Relaxed point defects in SiSeTe3MgLi2 (Pna21)

Each is one defect in a periodic cell, named by the atoms that it adds and removes. Nearby atoms may have rearranged, and its site needn't be the most stable one. Unless it was free, the lattice is the bulk crystal's, which may come from another functional.

One Se vacancy (Li16Mg8Se7Si8Te24, charge +2), loosely relaxed in r2SCAN:
63
Lattice="0 7.1243 -9.3496 0 -7.1243 -9.3496 -14.1514 0 0" pbc="T T T"
Li -7.311 -0.318 -17.399
Si -12.337 0.903 -16.354
Te -12.602 -1.476 -16.261
Te -5.037 1.618 -14.43
Li -9.289 3.026 -14.366
Te -11.9 1.921 -14.199
Li -2.576 0.575 -14.094
Te -9.01 -1.441 -14.021
Mg -4.682 -2.869 -13.865
Te -1.957 -2.074 -13.937
Mg -11.685 -0.883 -13.581
Li -14.027 -3.83 -13.122
Li -14.101 3.268 -13.073
Li -6.956 0.324 -12.933
Si -8.14 -2.476 -11.898
Se -5.93 -1.835 -11.863
Te -8.738 -4.919 -11.849
Si -1.12 -1.133 -11.756
Si -8.146 4.729 -11.812
Te -1.493 1.35 -11.692
Te -8.613 2.257 -11.739
Se -13.052 -1.857 -11.616
Mg -3.084 -6.602 -9.84
Li -4.863 -2.79 -9.769
Te -9.194 -1.541 -9.794
Li -11.752 -0.506 -9.784
Li -4.822 4.128 -9.85
Te -2.152 5.098 -9.818
Li -11.876 6.227 -9.816
Te -2.169 -2.063 -9.656
Te -9.183 5.645 -9.693
Te -5.499 -5.549 -9.394
Te -5.111 1.414 -9.327
Te -12.14 2.186 -9.302
Te -12.15 -5.216 -9.201
Mg -9.396 -4.259 -9.203
Li -13.751 -2.858 -9.145
Mg -2.418 0.698 -9.084
Mg -9.422 2.906 -9.117
Li -0.168 3.769 -8.471
Li -7.254 -0.258 -8.325
Si -6.117 -4.564 -7.151
Te -12.558 -1.336 -7.158
Si -13.048 1.129 -7.202
Si -5.962 2.459 -7.199
Te -5.438 4.925 -7.152
Se -8.328 -5.204 -7.066
Te -5.575 -2.131 -7.098
Se -1.109 1.786 -7.143
Se -8.183 1.854 -7.13
Li -2.271 0.663 -5.173
Li -9.367 2.932 -5.167
Te -4.918 1.529 -5.09
Te -12.001 2.013 -5.081
Te -1.98 -2.116 -4.718
Te -9.024 -1.397 -4.596
Mg -4.721 -2.759 -4.482
Mg -11.73 -0.724 -4.522
Li -6.949 0.356 -3.652
Si -1.051 -1.147 -2.592
Se -13.005 -1.815 -2.548
Te -1.464 1.347 -2.504
Se -5.927 -1.755 -2.435

One Se vacancy (Li16Mg8Se7Si8Te24, charge -2), relaxed in r2SCAN:
63
Lattice="0 7.1243 -9.3496 0 -7.1243 -9.3496 -14.1514 0 0" pbc="T T T"
Li -7.173 -0.245 -17.787
Si -13.56 0.92 -16.618
Te -12.453 -1.534 -16.5
Li -2.077 0.833 -14.551
Te -12.302 2.072 -14.506
Li -9.577 2.766 -14.45
Te -4.863 1.583 -14.444
Te -1.938 -1.985 -14.191
Mg -11.851 -0.614 -13.951
Mg -4.6 -2.759 -13.874
Te -9.111 -1.487 -13.943
Li -6.915 0.247 -13.108
Li -14.006 -3.777 -13.011
Li -13.994 3.306 -12.728
Se -13.026 -1.624 -11.914
Si -1.148 -1.052 -11.919
Si -8.126 4.599 -11.857
Te -8.641 -4.969 -11.788
Si -8.162 -2.494 -11.841
Se -5.938 -1.839 -11.833
Te -8.59 2.127 -11.783
Te -1.685 1.494 -11.727
Li -4.768 -2.896 -9.773
Te -2.07 -2.3 -9.751
Li -11.854 -0.75 -9.841
Li -4.605 4.28 -9.761
Te -9.196 5.517 -9.761
Te -9.206 -1.648 -9.693
Li -11.859 6.448 -9.705
Te -2.058 5.397 -9.55
Te -12.16 2.007 -9.372
Te -5.045 -5.637 -9.283
Te -12.306 -5.106 -9.331
Te -5.031 1.475 -9.266
Mg -9.596 -4.406 -9.151
Mg -2.343 0.473 -9.188
Mg -9.484 2.788 -9.165
Mg -2.067 -5.893 -8.959
Li -14.108 -3.237 -8.428
Li -7.19 -0.276 -8.387
Li -0.107 3.835 -8.339
Si -6.002 -4.649 -7.195
Si -13.053 1.049 -7.213
Se -1.127 1.646 -7.227
Si -6.001 2.461 -7.16
Se -8.215 -5.336 -7.134
Te -5.573 -2.168 -7.08
Te -12.564 -1.413 -7.093
Se -8.215 1.792 -7.138
Te -5.591 4.935 -7.12
Li -2.262 0.713 -5.133
Te -12.038 1.971 -5.079
Li -9.425 2.896 -5.13
Te -4.941 1.604 -5.034
Te -1.955 -2.033 -4.555
Te -9.064 -1.557 -4.628
Mg -4.635 -2.807 -4.488
Mg -11.776 -0.758 -4.458
Li -6.942 0.263 -3.655
Se -5.919 -1.848 -2.454
Te -1.619 1.512 -2.505
Se -13.021 -1.628 -2.397
Si -1.1 -0.957 -2.411

One Se vacancy (Li16Mg8Se7Si8Te24, charge +1, atomic moments summing to 0.5 μB), loosely relaxed in r2SCAN:
63
Lattice="0 7.1243 -9.3496 0 -7.1243 -9.3496 -14.1514 0 0" pbc="T T T"
Li -7.341 -0.333 -17.379
Te -12.515 -1.488 -16.355
Si -12.957 0.983 -16.406
Te -4.988 1.61 -14.434
Te -12.014 1.945 -14.278
Li -9.402 2.914 -14.338
Li -2.447 0.634 -14.218
Te -1.954 -2.057 -13.961
Te -9.011 -1.436 -13.976
Mg -4.676 -2.836 -13.852
Mg -11.717 -0.791 -13.728
Li -13.994 -3.808 -13.13
Li -6.931 0.323 -12.933
Li -14.009 3.236 -12.948
Si -8.131 -2.484 -11.867
Te -8.688 -4.932 -11.836
Se -5.919 -1.828 -11.835
Si -1.115 -1.109 -11.782
Si -8.123 4.701 -11.817
Se -13.037 -1.781 -11.697
Te -1.543 1.362 -11.711
Te -8.582 2.235 -11.711
Mg -2.995 -6.579 -9.77
Li -4.82 -2.814 -9.763
Li -11.717 -0.494 -9.826
Li -4.796 4.157 -9.847
Te -2.117 5.1 -9.79
Te -2.132 -2.055 -9.669
Te -9.185 -1.597 -9.749
Te -9.179 5.631 -9.716
Li -11.874 6.316 -9.745
Te -5.444 -5.573 -9.368
Te -12.177 -5.189 -9.254
Li -13.684 -2.888 -9.269
Te -5.101 1.434 -9.303
Te -12.172 2.179 -9.308
Mg -9.481 -4.34 -9.175
Mg -2.4 0.701 -9.091
Mg -9.459 2.905 -9.116
Li -7.255 -0.256 -8.318
Li -0.14 3.877 -8.251
Te -12.57 -1.356 -7.192
Si -13.042 1.107 -7.201
Si -5.969 2.474 -7.184
Si -6.109 -4.576 -7.142
Te -5.553 -2.138 -7.096
Se -1.111 1.75 -7.127
Se -8.19 1.869 -7.122
Te -5.44 4.94 -7.147
Se -8.309 -5.227 -7.044
Li -2.282 0.625 -5.17
Te -4.918 1.554 -5.076
Te -11.994 1.959 -5.063
Li -9.384 2.94 -5.135
Te -1.939 -2.139 -4.693
Te -9.026 -1.471 -4.614
Mg -4.683 -2.765 -4.486
Mg -11.733 -0.783 -4.542
Li -6.969 0.323 -3.706
Si -1.023 -1.14 -2.571
Se -12.977 -1.78 -2.502
Se -5.909 -1.755 -2.454
Te -1.482 1.349 -2.524

One Se vacancy (Li16Mg8Se7Si8Te24, charge -1, atomic moments summing to 0.5 μB), relaxed in r2SCAN:
63
Lattice="0 7.1243 -9.3496 0 -7.1243 -9.3496 -14.1514 0 0" pbc="T T T"
Li -7.056 -0.231 -17.878
Si -13.565 0.944 -16.779
Te -12.639 -1.465 -16.512
Te -12.443 1.955 -14.627
Li -9.626 2.719 -14.525
Te -4.962 1.648 -14.266
Li -2.37 0.729 -14.18
Te -1.96 -2.009 -14.059
Te -9.147 -1.484 -13.927
Mg -11.897 -0.706 -13.919
Mg -4.638 -2.772 -13.837
Li -14.037 -3.816 -13.005
Li -6.997 0.248 -13.033
Li -14.097 3.331 -12.926
Si -8.182 4.608 -11.871
Te -8.578 -4.994 -11.782
Si -8.166 -2.507 -11.83
Se -5.953 -1.83 -11.809
Se -13.028 -1.68 -11.776
Si -1.154 -1.033 -11.8
Te -8.687 2.139 -11.801
Te -1.61 1.513 -11.635
Li -4.754 -2.918 -9.771
Li -11.705 -0.559 -9.846
Li -4.723 4.292 -9.755
Li -11.835 6.321 -9.775
Te -9.189 -1.673 -9.667
Te -9.174 5.543 -9.742
Te -2.115 -2.086 -9.624
Te -2.095 5.207 -9.634
Te -12.17 -5.199 -9.39
Li -13.645 -2.89 -9.424
Te -5.099 1.5 -9.261
Te -12.144 2.098 -9.321
Mg -9.49 -4.436 -9.157
Te -4.762 -5.652 -9.074
Mg -2.403 0.658 -9.083
Mg -9.439 2.811 -9.147
Mg -1.879 -6.3 -8.906
Li -0.121 3.801 -8.389
Li -7.205 -0.278 -8.343
Se -8.134 -5.384 -7.16
Te -12.636 -1.388 -7.186
Si -13.064 1.081 -7.204
Si -5.939 -4.646 -7.098
Te -5.551 -2.161 -7.077
Se -1.119 1.749 -7.136
Se -8.218 1.805 -7.104
Si -6.008 2.487 -7.137
Te -5.586 4.958 -7.083
Li -2.248 0.767 -5.057
Te -12.044 1.958 -5.061
Li -9.416 2.879 -5.093
Te -4.936 1.601 -5.025
Te -9.105 -1.596 -4.678
Te -1.983 -2.003 -4.634
Mg -4.663 -2.724 -4.453
Mg -11.796 -0.789 -4.536
Li -6.989 0.233 -3.775
Se -13.017 -1.718 -2.479
Si -1.09 -1.016 -2.455
Se -5.983 -1.801 -2.444
Te -1.57 1.495 -2.347

One Te vacancy (Li16Mg8Se8Si8Te23, charge +2), loosely relaxed in r2SCAN:
63
Lattice="0 7.1243 -9.3496 0 -7.1243 -9.3496 -14.1514 0 0" pbc="T T T"
Li -7.264 -0.419 -17.4
Te -12.804 -1.453 -16.436
Si -13.537 0.805 -16.043
Li -9.42 3.026 -14.531
Li -2.355 0.688 -14.376
Te -12.181 1.903 -14.373
Te -4.944 1.58 -14.324
Te -8.983 -1.348 -14.077
Mg -4.619 -2.882 -13.897
Te -1.931 -2.057 -13.925
Mg -11.712 -0.894 -13.791
Li -13.99 -3.8 -13.033
Li -14.059 3.304 -12.853
Li -6.884 0.356 -12.804
Te -8.709 -4.953 -12.042
Si -8.127 -2.489 -12.006
Se -5.908 -1.895 -11.906
Te -8.722 2.266 -11.888
Si -8.188 4.727 -11.871
Si -1.023 -1.117 -11.772
Se -12.965 -1.788 -11.74
Te -1.523 1.348 -11.721
Li -4.802 4.182 -9.885
Te -2.182 5.198 -9.854
Li -4.765 -2.795 -9.795
Te -9.107 -1.687 -9.815
Li -11.743 -0.675 -9.807
Te -2.094 -2.073 -9.682
Li -11.872 5.158 -9.734
Te -9.192 5.64 -9.731
Mg -2.542 -6.322 -9.354
Mg -8.309 -4.335 -9.404
Te -5.121 1.427 -9.406
Te -12.128 2.181 -9.376
Te -5.296 -5.6 -9.292
Mg -9.356 2.859 -9.217
Mg -2.446 0.659 -9.15
Li -0.349 3.727 -8.483
Li -7.196 -0.291 -8.397
Se -1.254 -5.305 -7.264
Si -5.938 2.448 -7.257
Li -0.747 -2.574 -7.248
Te -12.494 -1.265 -7.151
Si -13.053 1.192 -7.228
Se -1.139 1.728 -7.172
Se -8.16 1.83 -7.201
Te -5.382 4.904 -7.183
Se -8.232 -5.298 -7.07
Si -6.011 -4.65 -7.058
Te -5.532 -2.188 -7.087
Li -9.322 3.047 -5.327
Te -4.892 1.516 -5.158
Te -11.993 2.18 -5.163
Li -2.273 0.677 -5.146
Te -2.018 -2.112 -4.651
Te -9.069 -1.407 -4.66
Mg -4.748 -2.783 -4.456
Mg -11.709 -0.538 -4.522
Li -6.931 0.309 -3.799
Se -13.008 -1.65 -2.597
Si -1.059 -1.026 -2.573
Se -5.98 -1.753 -2.458
Te -1.504 1.436 -2.511

One Te vacancy (Li16Mg8Se8Si8Te23, charge -2), relaxed in r2SCAN:
63
Lattice="0 7.1243 -9.3496 0 -7.1243 -9.3496 -14.1514 0 0" pbc="T T T"
Li -7.547 -0.474 -17.355
Si -12.949 1.164 -17.028
Te -12.556 -1.414 -16.579
Li -2.235 0.701 -14.579
Te -12.085 1.953 -14.647
Te -4.968 1.566 -14.547
Li -9.464 2.656 -14.52
Te -1.888 -2.068 -13.974
Mg -11.707 -0.749 -14.016
Te -8.981 -1.594 -13.942
Mg -4.621 -2.679 -13.766
Li -6.998 0.247 -13.177
Li -13.898 -3.776 -13.073
Li -13.858 3.311 -13.041
Se -12.915 -1.702 -11.877
Si -0.962 -1.053 -11.86
Te -1.542 1.412 -11.865
Si -7.786 -2.502 -11.774
Se -5.667 -1.409 -11.826
Te -8.6 2.01 -11.793
Si -8.183 4.479 -11.822
Se -5.993 5.248 -11.792
Li -4.66 -2.695 -9.887
Mg -8.621 -4.22 -9.82
Li -4.794 4.256 -9.762
Te -2.141 5.221 -9.776
Te -1.991 -1.946 -9.72
Te -9.087 -1.457 -9.717
Li -11.805 -0.959 -9.654
Te -9.272 5.223 -9.659
Te -5.169 -5.513 -9.499
Te -12.239 1.839 -9.447
Mg -2.429 -6.233 -9.29
Mg -2.44 0.782 -9.257
Mg -9.524 2.494 -9.152
Te -5.162 1.494 -9.148
Li -0.021 3.85 -8.454
Li -7.265 -0.293 -8.115
Se -8.216 -5.164 -7.38
Se -1.146 -5.432 -7.274
Si -5.994 -4.607 -7.298
Li -0.695 -2.92 -7.316
Si -13.145 1.008 -7.258
Te -5.424 -2.155 -7.152
Se -1.198 1.732 -7.224
Te -5.49 4.975 -7.075
Se -8.253 1.827 -6.974
Si -6.06 2.512 -7.022
Te -12.578 -1.415 -6.908
Te -12.061 2.104 -5.291
Li -2.428 0.795 -5.123
Te -5.135 1.674 -4.813
Te -9.062 -1.767 -4.67
Li -9.36 2.787 -4.746
Te -2.037 -2.043 -4.623
Mg -4.761 -2.827 -4.49
Mg -11.5 -0.419 -4.206
Li -7.405 0.266 -3.405
Si -1.018 -1.041 -2.516
Te -1.429 1.44 -2.515
Se -12.978 -1.667 -2.42
Te -9.828 1.366 -2.342
Li -11.58 -0.197 -0.536

One Te vacancy (Li16Mg8Se8Si8Te23, charge +1, atomic moments summing to 0.5 μB), loosely relaxed in r2SCAN:
63
Lattice="0 7.1243 -9.3496 0 -7.1243 -9.3496 -14.1514 0 0" pbc="T T T"
Li -7.3 -0.425 -17.365
Si -13.25 1.072 -16.556
Te -12.778 -1.397 -16.425
Li -2.248 0.669 -14.462
Te -12.154 2.021 -14.484
Li -9.529 2.967 -14.502
Te -4.895 1.561 -14.327
Te -9.058 -1.344 -14.03
Mg -4.637 -2.881 -13.873
Te -1.957 -2.079 -13.921
Mg -11.81 -0.707 -13.854
Li -13.976 -3.78 -13.075
Li -6.897 0.324 -12.899
Li -14.008 3.28 -12.892
Te -8.714 -4.96 -12.045
Si -8.165 -2.489 -11.982
Se -5.94 -1.894 -11.892
Te -8.669 2.228 -11.861
Si -8.169 4.694 -11.857
Se -12.979 -1.738 -11.793
Si -1.041 -1.097 -11.791
Te -1.545 1.367 -11.762
Li -4.787 4.209 -9.865
Li -4.765 -2.778 -9.779
Te -9.112 -1.749 -9.757
Li -11.761 -0.729 -9.792
Te -2.184 5.242 -9.801
Te -2.103 -2.033 -9.691
Te -9.193 5.605 -9.724
Li -11.89 5.143 -9.632
Mg -8.247 -4.396 -9.401
Te -5.119 1.444 -9.386
Te -12.142 2.118 -9.382
Mg -2.488 -6.244 -9.31
Te -5.304 -5.588 -9.284
Mg -2.428 0.7 -9.18
Mg -9.386 2.819 -9.216
Li -7.2 -0.299 -8.384
Li -0.356 3.874 -8.266
Li -0.77 -2.754 -7.29
Se -1.288 -5.333 -7.22
Si -13.066 1.145 -7.234
Se -1.145 1.72 -7.175
Se -8.173 1.824 -7.183
Si -5.953 2.448 -7.24
Te -5.408 4.903 -7.158
Te -5.521 -2.19 -7.058
Te -12.551 -1.323 -7.139
Se -8.219 -5.3 -7.034
Si -6.002 -4.655 -7.034
Li -9.376 3.065 -5.329
Te -11.999 2.109 -5.166
Li -2.265 0.672 -5.143
Te -4.899 1.516 -5.144
Te -2.001 -2.102 -4.628
Te -9.068 -1.446 -4.643
Mg -11.731 -0.615 -4.517
Mg -4.715 -2.806 -4.435
Li -6.951 0.288 -3.819
Se -5.968 -1.754 -2.457
Se -13.006 -1.67 -2.54
Si -1.054 -1.032 -2.536
Te -1.485 1.437 -2.511

One Mg vacancy (Li16Mg7Se8Si8Te24, charge -2), loosely relaxed in r2SCAN:
63
Lattice="0 7.1243 -9.3496 0 -7.1243 -9.3496 -14.1514 0 0" pbc="T T T"
Li -7.338 -0.155 -17.722
Si -13.066 1.131 -16.558
Te -12.635 -1.367 -16.464
Li -9.392 2.845 -14.574
Li -2.284 0.681 -14.452
Te -12.054 1.972 -14.361
Te -4.892 1.577 -14.336
Te -9.059 -1.53 -14.075
Te -1.983 -2.097 -13.964
Mg -4.716 -2.821 -13.861
Mg -11.726 -0.761 -13.855
Li -6.985 0.214 -13.103
Li -13.961 -3.873 -12.967
Li -13.995 3.295 -12.973
Si -8.245 -2.5 -11.86
Se -5.982 -1.885 -11.857
Si -8.158 4.641 -11.883
Te -8.774 -4.911 -11.775
Se -13.015 -1.75 -11.814
Si -1.07 -1.097 -11.843
Te -1.532 1.375 -11.764
Te -8.566 2.172 -11.819
Te -9.172 -1.298 -9.907
Li -4.843 -2.925 -9.813
Li -4.8 4.306 -9.816
Te -2.139 -1.996 -9.735
Li -11.812 -0.786 -9.747
Te -2.117 5.153 -9.724
Te -9.218 5.456 -9.744
Li -11.791 6.58 -9.749
Te -5.076 1.508 -9.331
Te -12.182 2.032 -9.294
Te -5.071 -5.673 -9.246
Te -12.034 -4.993 -9.187
Mg -9.435 2.685 -9.22
Mg -2.377 -6.346 -9.127
Mg -2.387 0.745 -9.149
Li -0.06 -3.391 -8.482
Li -7.177 -0.362 -8.363
Li -0.087 3.855 -8.362
Se -8.172 -5.235 -7.174
Si -13.095 1.066 -7.163
Se -8.179 1.773 -7.151
Si -5.988 2.47 -7.194
Se -1.147 -5.359 -7.105
Si -6.025 -4.688 -7.107
Te -5.456 -2.201 -7.105
Te -12.676 -1.399 -7.084
Se -1.149 1.774 -7.133
Te -5.557 4.949 -7.139
Li -2.298 0.686 -5.115
Te -4.942 1.555 -5.079
Te -11.995 1.977 -5.077
Li -9.278 2.826 -5.065
Te -9.064 -1.495 -4.661
Te -1.966 -2.074 -4.594
Mg -4.698 -2.795 -4.474
Mg -11.748 -0.763 -4.499
Li -7.063 0.435 -3.639
Se -5.96 -1.75 -2.488
Si -1.06 -1.063 -2.481
Se -12.999 -1.695 -2.428
Te -1.555 1.399 -2.432

One Mg vacancy (Li16Mg7Se8Si8Te24, charge -1, atomic moments summing to 0.6 μB), loosely relaxed in r2SCAN:
63
Lattice="0 7.1243 -9.3496 0 -7.1243 -9.3496 -14.1514 0 0" pbc="T T T"
Li -7.289 -0.162 -17.704
Si -13.06 1.137 -16.566
Te -12.625 -1.362 -16.484
Li -9.414 2.867 -14.606
Li -2.266 0.685 -14.458
Te -4.866 1.597 -14.351
Te -12.058 1.973 -14.366
Te -9.052 -1.484 -14.119
Te -1.956 -2.091 -13.988
Mg -4.668 -2.821 -13.886
Mg -11.76 -0.76 -13.875
Li -6.958 0.266 -13.168
Li -13.995 -3.873 -12.995
Li -14.009 3.292 -12.975
Si -8.151 -2.488 -11.996
Se -5.936 -1.836 -11.889
Si -1.073 -1.091 -11.855
Se -13.019 -1.761 -11.835
Te -1.537 1.378 -11.77
Te -8.645 2.145 -11.835
Si -8.152 4.63 -11.8
Te -8.777 -4.854 -11.736
Te -9.17 -1.313 -10.002
Li -4.819 -2.928 -9.822
Li -11.886 -0.806 -9.761
Li -4.779 4.277 -9.781
Li -11.802 6.584 -9.758
Te -2.138 -2.001 -9.75
Te -2.122 5.136 -9.709
Te -9.21 5.477 -9.681
Te -5.073 -5.669 -9.252
Te -5.103 1.486 -9.319
Te -12.175 1.995 -9.306
Te -12.002 -4.963 -9.175
Mg -2.398 0.739 -9.161
Mg -9.472 2.739 -9.172
Mg -2.381 -6.364 -9.118
Li -0.082 -3.386 -8.482
Li -0.091 3.844 -8.359
Li -7.168 -0.357 -8.336
Se -8.174 -5.239 -7.168
Si -13.095 1.046 -7.166
Si -6.011 2.459 -7.182
Se -1.138 -5.359 -7.114
Si -6.024 -4.688 -7.111
Te -5.481 -2.201 -7.113
Te -12.641 -1.423 -7.094
Se -8.208 1.755 -7.145
Se -1.144 1.751 -7.143
Te -5.573 4.935 -7.131
Li -2.294 0.703 -5.099
Te -4.96 1.552 -5.063
Te -12.018 1.966 -5.073
Li -9.34 2.829 -5.089
Te -1.953 -2.057 -4.596
Te -9.057 -1.46 -4.551
Mg -4.679 -2.784 -4.482
Mg -11.787 -0.773 -4.475
Li -6.985 0.403 -3.535
Si -1.069 -1.067 -2.464
Se -5.952 -1.808 -2.45
Se -13.009 -1.715 -2.407
Te -1.547 1.397 -2.411

One Si vacancy (Li16Mg8Se8Si7Te24, charge -4), loosely relaxed in r2SCAN:
63
Lattice="0 7.1243 -9.3496 0 -7.1243 -9.3496 -14.1514 0 0" pbc="T T T"
Li -7.383 -0.178 -17.549
Li -2.477 0.936 -14.673
Te -5.227 1.659 -14.43
Te -12.064 2.097 -14.419
Te -2.041 -1.855 -14.232
Mg -11.805 -0.584 -14.238
Li -9.471 2.699 -14.22
Te -8.951 -1.241 -13.966
Mg -4.671 -2.626 -13.922
Li -7.022 0.447 -12.747
Li -13.817 3.17 -12.737
Se -13.01 -1.613 -12.156
Te -8.596 -4.833 -12.065
Li -13.32 -4.228 -12.081
Si -1.079 -1.045 -12.059
Si -8.088 -2.395 -11.922
Si -8.042 4.696 -11.869
Se -5.859 -1.756 -11.801
Te -1.639 1.421 -11.847
Te -8.619 2.31 -11.472
Te -1.898 -2.071 -9.916
Te -9.165 5.825 -9.924
Li -4.599 -2.835 -9.769
Te -9.214 -1.563 -9.831
Li -4.634 4.364 -9.825
Te -12.191 -4.928 -9.664
Li -12.135 -2.075 -9.732
Li -11.956 6.613 -9.551
Te -2.022 5.306 -9.528
Te -5.337 -5.598 -9.375
Mg -9.559 -4.367 -9.436
Te -12.091 1.604 -9.359
Te -5.023 1.562 -9.278
Mg -2.296 0.612 -9.24
Mg -2.518 -6.111 -9.097
Mg -9.964 3.355 -8.806
Li -7.31 -0.083 -8.479
Li -13.948 3.676 -8.429
Li -13.569 -4.703 -7.31
Se -8.401 -5.128 -7.214
Se -1.843 -4.777 -7.187
Si -6.185 -4.547 -7.248
Te -5.593 -2.078 -7.201
Si -13.059 0.866 -7.167
Se -1.101 1.646 -7.21
Se -8.276 2.012 -7.177
Si -6.057 2.594 -7.21
Te -11.868 5.057 -7.237
Te -5.566 5.057 -7.206
Te -12.742 -1.605 -7
Li -9.808 3.33 -5.438
Li -2.245 0.7 -5.129
Te -4.938 1.718 -5.11
Te -12.029 1.696 -4.999
Te -8.985 -1.585 -4.687
Mg -4.62 -2.774 -4.632
Te -1.919 -2.091 -4.507
Mg -11.745 -1.037 -4.473
Li -6.955 0.309 -3.813
Se -5.82 -1.757 -2.565
Te -1.62 1.442 -2.466
Si -1.091 -1.021 -2.386
Se -13.031 -1.69 -2.301

One Si vacancy (Li16Mg8Se8Si7Te24, charge -3, atomic moments summing to 0.6 μB), relaxed in r2SCAN:
63
Lattice="0 7.1243 -9.3496 0 -7.1243 -9.3496 -14.1514 0 0" pbc="T T T"
Li -7.318 -0.168 -17.563
Li -2.47 0.923 -14.671
Te -12.076 1.992 -14.524
Te -5.228 1.648 -14.441
Li -9.505 2.702 -14.287
Te -2.001 -1.857 -14.239
Mg -11.793 -0.659 -14.138
Te -8.969 -1.257 -13.998
Mg -4.649 -2.608 -13.914
Li -13.904 3.173 -12.968
Li -7.023 0.445 -12.779
Se -13.019 -1.606 -12.08
Te -8.572 -4.831 -12.047
Li -13.376 -4.218 -12.026
Si -1.094 -1.029 -12.044
Si -8.106 -2.382 -11.922
Si -8.037 4.7 -11.896
Se -5.883 -1.724 -11.814
Te -1.591 1.443 -11.816
Te -8.634 2.308 -11.499
Te -1.935 -2.07 -9.914
Li -4.651 4.314 -9.852
Te -9.107 5.854 -9.937
Li -4.622 -2.837 -9.785
Li -12.141 -2.247 -9.766
Te -9.262 -1.543 -9.839
Te -12.17 -5.002 -9.683
Li -11.933 6.546 -9.699
Te -2.073 5.311 -9.561
Te -5.339 -5.593 -9.415
Mg -9.551 -4.367 -9.43
Te -5.017 1.535 -9.272
Mg -2.296 0.611 -9.22
Mg -2.539 -6.113 -9.106
Te -12.183 2.104 -9.134
Mg -9.641 3.33 -8.886
Li -7.306 -0.136 -8.465
Li -0.206 3.898 -8.025
Li -13.588 -4.718 -7.39
Si -6.164 -4.554 -7.271
Te -11.903 5.033 -7.338
Se -8.38 -5.137 -7.231
Se -1.829 -4.819 -7.192
Te -5.584 -2.085 -7.223
Si -5.998 2.573 -7.187
Te -5.536 5.039 -7.212
Te -12.615 -1.482 -7.114
Si -13.074 0.968 -7.052
Se -1.146 1.618 -7.124
Se -8.225 1.978 -7.143
Li -9.686 3.211 -5.309
Li -2.296 0.667 -5.077
Te -4.913 1.73 -5.066
Te -12.048 1.75 -4.893
Mg -4.62 -2.796 -4.66
Te -8.986 -1.581 -4.715
Te -1.921 -2.093 -4.553
Mg -11.735 -1.006 -4.479
Li -6.922 0.309 -3.792
Se -5.818 -1.787 -2.585
Te -1.618 1.413 -2.47
Se -13.042 -1.77 -2.371
Si -1.09 -1.05 -2.413

One interstitial Se atom (Li16Mg8Se9Si8Te24, charge -2), loosely relaxed in r2SCAN:
65
Lattice="0 7.1243 -9.3496 0 -7.1243 -9.3496 -14.1514 0 0" pbc="T T T"
Li -7.051 -0.387 -18.18
Se -8.457 1.117 -16.655
Te -12.584 -1.308 -16.485
Si -13.101 1.163 -16.535
Li -9.28 2.862 -14.758
Li -2.306 0.737 -14.418
Te -4.975 1.518 -14.411
Te -12.01 2.08 -14.44
Te -1.888 -2.031 -14.189
Mg -4.627 -2.665 -13.912
Te -8.941 -1.46 -13.908
Mg -11.619 -0.661 -13.922
Li -14.116 -3.883 -13.029
Li -14.062 3.272 -12.884
Li -6.826 0.35 -12.783
Se -12.874 -1.744 -11.974
Si -0.937 -1.099 -12.042
Te -8.738 2.189 -12
Te -8.657 -4.915 -11.834
Si -8.081 -2.476 -11.783
Se -5.863 -1.833 -11.788
Si -8.269 4.667 -11.843
Te -1.554 1.303 -11.747
Te -1.99 -2.161 -10.049
Li -4.736 4.386 -9.889
Li -11.775 -0.882 -9.773
Li -11.755 6.511 -9.753
Li -4.718 -2.678 -9.676
Te -9.035 -1.649 -9.603
Te -9.233 5.311 -9.625
Te -5.115 1.704 -9.48
Te -12.148 1.931 -9.354
Te -2.184 5.316 -9.446
Te -12.213 -4.974 -9.323
Mg -9.387 2.521 -9.254
Te -5.216 -5.354 -9.191
Mg -2.494 -6.153 -9.091
Mg -9.439 -4.441 -9.14
Mg -2.654 0.365 -9.022
Li -0.152 3.815 -8.325
Li -0.295 -3.149 -8.175
Li -6.862 -0.71 -7.798
Te -4.195 -1.463 -7.309
Si -5.977 2.498 -7.252
Si -13.126 1.03 -7.226
Se -1.173 1.648 -7.245
Te -5.617 4.985 -7.154
Se -1.15 -5.281 -7.062
Se -8.147 1.694 -7.145
Si -6.447 -4.921 -7.003
Te -12.644 -1.423 -7.024
Se -7.285 -2.94 -6.292
Li -2.628 0.166 -5.655
Li -9.352 2.871 -5.176
Te -4.903 1.734 -5.072
Te -12.097 2.05 -5.144
Mg -5.013 -2.704 -4.888
Mg -12.038 -0.654 -4.361
Te -2.111 -2.19 -4.279
Te -9.324 -1.123 -4.306
Li -6.913 0.384 -3.663
Se -6.05 -1.819 -2.576
Te -1.666 1.407 -2.378
Se -13.113 -1.688 -2.293
Si -1.192 -1.049 -2.284
